Relaxed crystal structures

LaCuZrN2 (P4/mmm), relaxed in r2SCAN:
{"group": "P4/mmm", "cell": {"a": 3.281, "c": 16.132}, "sites": [["La", "2g", 0, 0, 0.3216], ["Cu", "2e", 0, 0.5, 0.5], ["Zr", "2h", 0.5, 0.5, 0.1497], ["N", "2g", 0, 0, 0.1413], ["N", "2h", 0.5, 0.5, 0.2727]]}

LaCuZrN2 (P4/nmm), relaxed in r2SCAN:
{"group": "P4/nmm", "origin": 2, "cell": {"a": 3.323, "c": 13.816}, "sites": [["Cu", "2a", 0.75, 0.25, 0], ["La", "2c", 0.25, 0.25, 0.2075], ["N", "2c", 0.75, 0.75, 0.2616], ["Zr", "2c", 0.75, 0.75, 0.4099], ["N", "2c", 0.25, 0.25, 0.4201]]}

LaCuZrN2 (P3m1), relaxed in r2SCAN:
{"group": "P3m1", "cell": {"a": 3.798, "c": 7.271}, "sites": [["Zr", "1b", "1/3", "2/3", 0], ["N", "1c", "2/3", "1/3", 0.0041], ["N", "1b", "1/3", "2/3", 0.2785], ["La", "1c", "2/3", "1/3", 0.3857], ["Cu", "1a", 0, 0, 0.7158]]}

LaCuZrN2 (P-1), relaxed in r2SCAN:
{"group": "P-1", "cell": {"a": 9.917, "b": 7.401, "c": 13.91, "alpha": 90.06, "beta": 90, "gamma": 116.9}, "sites": [["Cu", "2i", 0.1248, 0.0002, 0.9958], ["Cu", "2i", 0.3755, 0.0009, -0.0042], ["Cu", "2i", 0.125, 0.3339, 0.0046], ["Cu", "2i", 0.3752, 0.3343, 0.0123], ["Cu", "2i", 0.6258, 0.334, 0.008], ["Cu", "2i", 0.8751, 0.3334, 0.0004], ["La", "2i", 0.1246, 0.1237, 0.2091], ["La", "2i", 0.4579, 0.1236, 0.2094], ["La", "2i", 0.7917, 0.1253, 0.2098], ["La", "2i", 0.2913, 0.624, 0.2081], ["La", "2i", 0.625, 0.6249, 0.207], ["La", "2i", 0.958, 0.6242, 0.2085], ["N", "2i", 0.3751, 0.375, 0.2621], ["N", "2i", 0.7081, 0.3752, 0.2626], ["N", "2i", 0.0419, 0.3749, 0.2628], ["N", "2i", 0.5415, 0.8736, 0.2625], ["N", "2i", 0.8745, 0.8738, 0.2626], ["N", "2i", 0.2078, 0.8738, 0.2627], ["Zr", "2i", 0.3751, 0.3752, 0.4101], ["Zr", "2i", 0.7081, 0.3752, 0.4103], ["Zr", "2i", 0.0418, 0.3749, 0.4105], ["Zr", "2i", 0.5416, 0.8743, 0.4103], ["Zr", "2i", 0.8747, 0.8744, 0.4103], ["Zr", "2i", 0.2082, 0.8747, 0.4104], ["N", "2i", 0.125, 0.1247, 0.4206], ["N", "2i", 0.4582, 0.1247, 0.4205], ["N", "2i", 0.7916, 0.1248, 0.4205], ["N", "2i", 0.2918, 0.6248, 0.4208], ["N", "2i", 0.6249, 0.6249, 0.421], ["N", "2i", 0.9582, 0.6249, 0.4208]]}

LaCuZrN2 (P21/m), relaxed in r2SCAN:
{"group": "P2_1/m", "cell": {"a": 6.992, "b": 3.387, "c": 48.751, "beta": 94.04}, "sites": [["La", "2e", 0.1268, 0.25, 0.0252], ["Zr", "2e", 0.6267, 0.25, 0.0252], ["N", "2e", 0.4059, 0.75, 0.022], ["N", "2e", 0.8478, 0.75, 0.0283], ["La", "2e", 0.3804, 0.75, 0.0755], ["Zr", "2e", 0.8807, 0.75, 0.0755], ["N", "2e", 0.6595, 0.25, 0.0726], ["N", "2e", 0.1015, 0.25, 0.0787], ["La", "2e", 0.6354, 0.25, 0.1261], ["Zr", "2e", 0.1345, 0.25, 0.1259], ["N", "2e", 0.9136, 0.75, 0.123], ["N", "2e", 0.356, 0.75, 0.1289], ["La", "2e", 0.8898, 0.75, 0.1767], ["Zr", "2e", 0.3865, 0.75, 0.1763], ["N", "2e", 0.168, 0.25, 0.1729], ["N", "2e", 0.6095, 0.25, 0.1796], ["La", "2e", 0.1388, 0.25, 0.2263], ["Zr", "2e", 0.6401, 0.25, 0.2258], ["N", "2e", 0.4207, 0.75, 0.223], ["N", "2e", 0.8583, 0.75, 0.2308], ["La", "2e", 0.3974, 0.75, 0.2762], ["Zr", "2e", 0.8946, 0.75, 0.2773], ["N", "2e", 0.6727, 0.25, 0.2774], ["N", "2e", 0.1137, 0.25, 0.2803], ["Zr", "2e", 0.6716, 0.25, 0.3278], ["Zr", "2e", 0.162, 0.25, 0.3273], ["N", "2e", 0.9117, 0.75, 0.3252], ["N", "2e", 0.4187, 0.75, 0.327], ["La", "2e", 0.9445, 0.75, 0.3833], ["La", "2e", 0.4425, 0.75, 0.3823], ["N", "2e", 0.184, 0.25, 0.3694], ["N", "2e", 0.6896, 0.25, 0.3692], ["Cu", "2e", 0.9717, 0.25, 0.4424], ["Cu", "2e", 0.4716, 0.25, 0.4423], ["Cu", "2e", 0.2218, 0.75, 0.4424], ["Cu", "2e", 0.7216, 0.75, 0.4423], ["Cu", "2e", 0.9905, 0.75, 0.4808], ["Cu", "2e", 0.4906, 0.75, 0.4808], ["Cu", "2e", 0.2407, 0.25, 0.4807], ["Cu", "2e", 0.7403, 0.25, 0.4807]]}

LaCuZrN2 (Pm), relaxed in r2SCAN:
{"group": "Pm", "cell": {"a": 5.857, "b": 3.393, "c": 56.956, "beta": 87.88}, "sites": [["La", "1a", 0, 0, 0.001], ["La", "1b", 0.5125, 0.5, -0.001], ["N", "1a", 0.3278, 0, 0.0289], ["N", "1b", 0.8267, 0.5, 0.0295], ["Zr", "1a", 0.6516, 0, 0.0506], ["Zr", "1b", 0.1547, 0.5, 0.0507], ["N", "1a", -0.0206, 0, 0.0717], ["N", "1b", 0.4776, 0.5, 0.0717], ["La", "1a", 0.3016, 0, 0.1024], ["La", "1b", 0.8014, 0.5, 0.1023], ["N", "1a", 0.6244, 0, 0.1328], ["N", "1b", 0.1244, 0.5, 0.1328], ["Zr", "1a", -0.0503, 0, 0.1541], ["Zr", "1b", 0.45, 0.5, 0.1541], ["N", "1a", 0.2756, 0, 0.1752], ["N", "1b", 0.7756, 0.5, 0.1752], ["La", "1a", 0.5983, 0, 0.2058], ["La", "1b", 0.0983, 0.5, 0.2058], ["N", "1a", -0.0791, 0, 0.2363], ["N", "1b", 0.4209, 0.5, 0.2363], ["Zr", "1a", 0.2466, 0, 0.2576], ["Zr", "1b", 0.7466, 0.5, 0.2576], ["N", "1a", 0.572, 0, 0.2788], ["N", "1b", 0.0722, 0.5, 0.2788], ["La", "1a", -0.1053, 0, 0.3093], ["La", "1b", 0.3948, 0.5, 0.3093], ["N", "1a", 0.2176, 0, 0.3398], ["N", "1b", 0.7175, 0.5, 0.3399], ["Zr", "1a", 0.5431, 0, 0.361], ["Zr", "1b", 0.0431, 0.5, 0.3611], ["N", "1a", -0.1312, 0, 0.3823], ["N", "1b", 0.3687, 0.5, 0.3823], ["La", "1a", 0.1914, 0, 0.4128], ["La", "1b", 0.6915, 0.5, 0.4128], ["N", "1a", 0.5141, 0, 0.4433], ["N", "1b", 0.0142, 0.5, 0.4433], ["Zr", "1a", -0.1603, 0, 0.4646], ["Zr", "1b", 0.3398, 0.5, 0.4646], ["N", "1a", 0.1654, 0, 0.4858], ["N", "1b", 0.6654, 0.5, 0.4858], ["La", "1a", 0.4881, 0, 0.5163], ["La", "1b", -0.0119, 0.5, 0.5163], ["N", "1a", -0.1892, 0, 0.5468], ["N", "1b", 0.3109, 0.5, 0.5468], ["Zr", "1a", 0.1364, 0, 0.5681], ["Zr", "1b", 0.6364, 0.5, 0.5681], ["N", "1a", 0.4619, 0, 0.5893], ["N", "1b", -0.0378, 0.5, 0.5893], ["La", "1a", -0.2153, 0, 0.6198], ["La", "1b", 0.2848, 0.5, 0.6198], ["N", "1a", 0.1072, 0, 0.6503], ["N", "1b", 0.607, 0.5, 0.6503], ["Zr", "1a", 0.4326, 0, 0.6715], ["Zr", "1b", -0.0669, 0.5, 0.6716], ["N", "1a", -0.2415, 0, 0.6929], ["N", "1b", 0.2584, 0.5, 0.6928], ["La", "1a", 0.0814, 0, 0.7235], ["La", "1b", 0.5807, 0.5, 0.723], ["N", "1a", 0.404, 0, 0.7536], ["N", "1b", -0.0978, 0.5, 0.7526], ["Zr", "1a", -0.2723, 0, 0.7751], ["Zr", "1b", 0.2396, 0.5, 0.7768], ["N", "1a", 0.05, 0, 0.7931], ["N", "1b", 0.5635, 0.5, 0.7943], ["Cu", "1a", 0.7537, 0, 0.8439], ["Cu", "1b", 0.862, 0.5, 0.8132], ["Cu", "1a", 0.1579, 0, 0.8243], ["Cu", "1b", 0.4663, 0.5, 0.8293], ["Cu", "1a", 0.942, 0, 0.8837], ["Cu", "1b", 0.0549, 0.5, 0.8536], ["Cu", "1a", 0.3525, 0, 0.862], ["Cu", "1b", 0.6436, 0.5, 0.8728], ["Cu", "1a", 1.1237, 0, 0.9232], ["Cu", "1b", 0.2401, 0.5, 0.8933], ["Cu", "1a", 0.536, 0, 0.9033], ["Cu", "1b", 0.8284, 0.5, 0.914], ["Cu", "1a", 0.3174, 0, 0.9607], ["Cu", "1b", 0.4319, 0.5, 0.9333], ["Cu", "1a", 0.7224, 0, 0.9461], ["Cu", "1b", 0.0144, 0.5, 0.9541]]}

LaCuZrN2 (P21/m), no spin, relaxed in r2SCAN:
{"group": "P2_1/m", "cell": {"a": 6.899, "b": 3.371, "c": 25.479, "beta": 95.02}, "sites": [["La", "2e", 0.1264, 0.25, 0.0471], ["Zr", "2e", 0.6297, 0.25, 0.0467], ["N", "2e", 0.4069, 0.75, 0.041], ["N", "2e", 0.848, 0.75, 0.0574], ["La", "2e", 0.3909, 0.75, 0.143], ["Zr", "2e", 0.8889, 0.75, 0.1462], ["N", "2e", 0.6669, 0.25, 0.1466], ["N", "2e", 0.1094, 0.25, 0.1518], ["Zr", "2e", 0.6715, 0.25, 0.2431], ["Zr", "2e", 0.1642, 0.25, 0.2424], ["N", "2e", 0.9132, 0.75, 0.2377], ["N", "2e", 0.419, 0.75, 0.2408], ["La", "2e", 0.9529, 0.75, 0.3505], ["La", "2e", 0.4511, 0.75, 0.3488], ["N", "2e", 0.191, 0.25, 0.323], ["N", "2e", 0.6956, 0.25, 0.3225], ["Cu", "2e", 0.9881, 0.25, 0.4631], ["Cu", "2e", 0.488, 0.25, 0.4629], ["Cu", "2e", 0.2383, 0.75, 0.4631], ["Cu", "2e", 0.7378, 0.75, 0.4628]]}

LaCuZrN2 (Pm), relaxed in r2SCAN:
{"group": "Pm", "cell": {"a": 7.023, "b": 3.381, "c": 48.217, "beta": 92.26}, "sites": [["La", "1a", 0.124, 0, 0.0255], ["Zr", "1a", 0.6241, 0, 0.0255], ["N", "1b", 0.404, 0.5, 0.0224], ["N", "1b", 0.8442, 0.5, 0.0286], ["La", "1b", 0.3669, 0.5, 0.0764], ["Zr", "1b", 0.8663, 0.5, 0.0763], ["N", "1a", 0.6468, 0, 0.0731], ["N", "1a", 0.0864, 0, 0.0794], ["La", "1a", 0.6093, 0, 0.127], ["Zr", "1a", 0.1092, 0, 0.127], ["N", "1b", 0.8893, 0.5, 0.1242], ["N", "1b", 0.3287, 0.5, 0.1303], ["La", "1b", 0.8528, 0.5, 0.1782], ["Zr", "1b", 0.3519, 0.5, 0.1777], ["N", "1a", 0.1322, 0, 0.1749], ["N", "1a", 0.5725, 0, 0.1808], ["La", "1a", 0.0971, 0, 0.229], ["Zr", "1a", 0.5918, 0, 0.2286], ["N", "1b", 0.3753, 0.5, 0.2254], ["N", "1b", 0.8144, 0.5, 0.2322], ["La", "1b", 0.3341, 0.5, 0.2794], ["Zr", "1b", 0.836, 0.5, 0.2778], ["N", "1a", 0.6177, 0, 0.2757], ["N", "1a", 0.0512, 0, 0.2836], ["La", "1a", 0.5839, 0, 0.3293], ["Zr", "1a", 0.0805, 0, 0.331], ["N", "1b", 0.8598, 0.5, 0.3325], ["N", "1b", 0.3011, 0.5, 0.3343], ["Zr", "1b", 0.8501, 0.5, 0.3791], ["Zr", "1b", 0.3351, 0.5, 0.3791], ["N", "1a", 0.0899, 0, 0.3774], ["N", "1a", 0.5954, 0, 0.379], ["Cu", "1b", 0.8597, 0.5, 0.4336], ["Cu", "1b", 0.357, 0.5, 0.4337], ["Cu", "1a", 0.1041, 0, 0.4204], ["Cu", "1a", 0.6054, 0, 0.4205], ["Cu", "1a", 0.8673, 0, 0.469], ["Cu", "1a", 0.3684, 0, 0.469], ["Cu", "1b", 0.1177, 0.5, 0.4682], ["Cu", "1b", 0.6176, 0.5, 0.468], ["Cu", "1b", 0.8777, 0.5, 0.5077], ["Cu", "1b", 0.3789, 0.5, 0.5076], ["Cu", "1a", 0.1276, 0, 0.5069], ["Cu", "1a", 0.6287, 0, 0.5071], ["Cu", "1a", 0.8886, 0, 0.5466], ["Cu", "1a", 0.3888, 0, 0.5457], ["Cu", "1b", 0.1378, 0.5, 0.5457], ["Cu", "1b", 0.6396, 0.5, 0.5463], ["La", "1a", 0.1545, 0, 0.6058], ["La", "1a", 0.6623, 0, 0.6082], ["N", "1b", 0.9177, 0.5, 0.6231], ["N", "1b", 0.4065, 0.5, 0.618], ["La", "1b", 0.4106, 0.5, 0.6662], ["Zr", "1b", 0.9186, 0.5, 0.6664], ["N", "1a", 0.1417, 0, 0.673], ["N", "1a", 0.6995, 0, 0.6682], ["La", "1a", 0.668, 0, 0.7199], ["Zr", "1a", 0.1635, 0, 0.72], ["N", "1b", 0.3878, 0.5, 0.7228], ["N", "1b", 0.9462, 0.5, 0.7186], ["La", "1b", 0.9129, 0.5, 0.772], ["Zr", "1b", 0.4096, 0.5, 0.7713], ["N", "1a", 0.6313, 0, 0.7741], ["N", "1a", 0.1921, 0, 0.7678], ["La", "1a", 0.1533, 0, 0.8221], ["Zr", "1a", 0.6533, 0, 0.8221], ["N", "1b", 0.8726, 0.5, 0.8257], ["N", "1b", 0.4335, 0.5, 0.819], ["La", "1b", 0.3956, 0.5, 0.8729], ["Zr", "1b", 0.8956, 0.5, 0.873], ["N", "1a", 0.1158, 0, 0.8761], ["N", "1a", 0.6751, 0, 0.8701], ["La", "1a", 0.639, 0, 0.924], ["Zr", "1a", 0.1383, 0, 0.9239], ["N", "1b", 0.3588, 0.5, 0.9268], ["N", "1b", 0.9188, 0.5, 0.9207], ["La", "1b", 0.8814, 0.5, 0.9747], ["Zr", "1b", 0.3815, 0.5, 0.9747], ["N", "1a", 0.6012, 0, 0.9778], ["N", "1a", 0.1617, 0, 0.9716]]}

LaCuZrN2 (P21/m), relaxed in r2SCAN:
{"group": "P2_1/m", "cell": {"a": 7.067, "b": 3.385, "c": 47.729, "beta": 95.44}, "sites": [["La", "2e", 0.1313, 0.25, 0.0258], ["Zr", "2e", 0.6309, 0.25, 0.0257], ["N", "2e", 0.4103, 0.75, 0.0226], ["N", "2e", 0.852, 0.75, 0.0287], ["La", "2e", 0.393, 0.75, 0.0771], ["Zr", "2e", 0.8928, 0.75, 0.0771], ["N", "2e", 0.6723, 0.25, 0.0739], ["N", "2e", 0.1135, 0.25, 0.0803], ["La", "2e", 0.6546, 0.25, 0.1284], ["Zr", "2e", 0.1548, 0.25, 0.1284], ["N", "2e", 0.9339, 0.75, 0.1256], ["N", "2e", 0.3755, 0.75, 0.1317], ["La", "2e", 0.9171, 0.75, 0.18], ["Zr", "2e", 0.4166, 0.75, 0.1798], ["N", "2e", 0.196, 0.25, 0.1768], ["N", "2e", 0.6378, 0.25, 0.1829], ["La", "2e", 0.1795, 0.25, 0.2314], ["Zr", "2e", 0.6774, 0.25, 0.2313], ["N", "2e", 0.4582, 0.75, 0.2281], ["N", "2e", 0.8991, 0.75, 0.2345], ["La", "2e", 0.4397, 0.75, 0.2825], ["Zr", "2e", 0.94, 0.75, 0.282], ["N", "2e", 0.7196, 0.25, 0.2796], ["N", "2e", 0.1595, 0.25, 0.286], ["La", "2e", 0.7059, 0.25, 0.3342], ["Zr", "2e", 0.1994, 0.25, 0.334], ["N", "2e", 0.981, 0.75, 0.3325], ["N", "2e", 0.4257, 0.75, 0.3378], ["La", "2e", 0.9814, 0.75, 0.3888], ["Zr", "2e", 0.4618, 0.75, 0.3835], ["N", "2e", 0.2411, 0.25, 0.3804], ["N", "2e", 0.6808, 0.25, 0.3862], ["Cu", "2e", 0.9601, 0.75, 0.4457], ["Cu", "2e", 0.4665, 0.75, 0.4432], ["Cu", "2e", 0.2146, 0.25, 0.4408], ["Cu", "2e", 0.7013, 0.25, 0.4296], ["Cu", "2e", 0.9863, 0.25, 0.481], ["Cu", "2e", 0.4893, 0.25, 0.4803], ["Cu", "2e", 0.2407, 0.75, 0.4809], ["Cu", "2e", 0.7331, 0.75, 0.4797]]}

LaCuZrN2 (P21/m), relaxed in r2SCAN:
{"group": "P2_1/m", "cell": {"a": 7.134, "b": 3.383, "c": 17.946, "beta": 97.95}, "sites": [["La", "2e", 0.0809, 0.25, 0.2967], ["La", "2e", 0.2051, 0.25, 0.8563], ["La", "2e", 0.635, 0.25, 0.5678], ["Cu", "2e", 0.071, 0.25, 0.0516], ["Cu", "2e", 0.4657, 0.25, 0.053], ["Cu", "2e", 0.749, 0.25, -0.0016], ["Zr", "2e", 0.1384, 0.25, 0.5665], ["Zr", "2e", 0.592, 0.25, 0.2942], ["Zr", "2e", 0.6911, 0.25, 0.8335], ["N", "2e", 0.0833, 0.25, 0.441], ["N", "2e", 0.0887, 0.25, 0.1615], ["N", "2e", 0.1928, 0.25, 0.7023], ["N", "2e", 0.527, 0.25, 0.1663], ["N", "2e", 0.6335, 0.25, 0.7135], ["N", "2e", 0.6439, 0.25, 0.4212]]}

LaCuZrN2 (P21/m), no spin, relaxed in r2SCAN:
{"group": "P2_1/m", "cell": {"a": 7.074, "b": 3.387, "c": 47.819, "beta": 96.9}, "sites": [["La", "2e", 0.1357, 0.25, 0.0258], ["Zr", "2e", 0.6354, 0.25, 0.0257], ["N", "2e", 0.4142, 0.75, 0.0226], ["N", "2e", 0.8568, 0.75, 0.0288], ["La", "2e", 0.4064, 0.75, 0.0771], ["Zr", "2e", 0.9062, 0.75, 0.0771], ["N", "2e", 0.6852, 0.25, 0.074], ["N", "2e", 0.1274, 0.25, 0.0803], ["La", "2e", 0.6771, 0.25, 0.1285], ["Zr", "2e", 0.1771, 0.25, 0.1285], ["N", "2e", 0.9559, 0.75, 0.1256], ["N", "2e", 0.3982, 0.75, 0.1317], ["La", "2e", 0.9485, 0.75, 0.1802], ["Zr", "2e", 0.4479, 0.75, 0.1799], ["N", "2e", 0.2269, 0.25, 0.177], ["N", "2e", 0.6694, 0.25, 0.183], ["La", "2e", 0.2202, 0.25, 0.2316], ["Zr", "2e", 0.7174, 0.25, 0.2314], ["N", "2e", 0.498, 0.75, 0.2283], ["N", "2e", 0.9402, 0.75, 0.2347], ["La", "2e", 0.4874, 0.75, 0.2828], ["Zr", "2e", 0.9886, 0.75, 0.282], ["N", "2e", 0.768, 0.25, 0.2794], ["N", "2e", 0.2085, 0.25, 0.2865], ["La", "2e", 0.767, 0.25, 0.3338], ["Zr", "2e", 0.2533, 0.25, 0.3345], ["N", "2e", 0.0386, 0.75, 0.333], ["N", "2e", 0.4806, 0.75, 0.3375], ["La", "2e", 0.0456, 0.75, 0.3923], ["Zr", "2e", 0.5314, 0.75, 0.3822], ["N", "2e", 0.3115, 0.25, 0.382], ["N", "2e", 0.7526, 0.25, 0.3841], ["Cu", "2e", 0.368, 0.25, 0.4234], ["Cu", "2e", 0.7657, 0.25, 0.4244], ["Cu", "2e", 0.3448, 0.75, 0.4596], ["Cu", "2e", 0.8435, 0.75, 0.4609], ["Cu", "2e", 0.0897, 0.25, 0.4564], ["Cu", "2e", 0.5983, 0.25, 0.464], ["Cu", "2e", 0.3682, 0.25, 0.4982], ["Cu", "2e", 0.8794, 0.25, 0.5011]]}
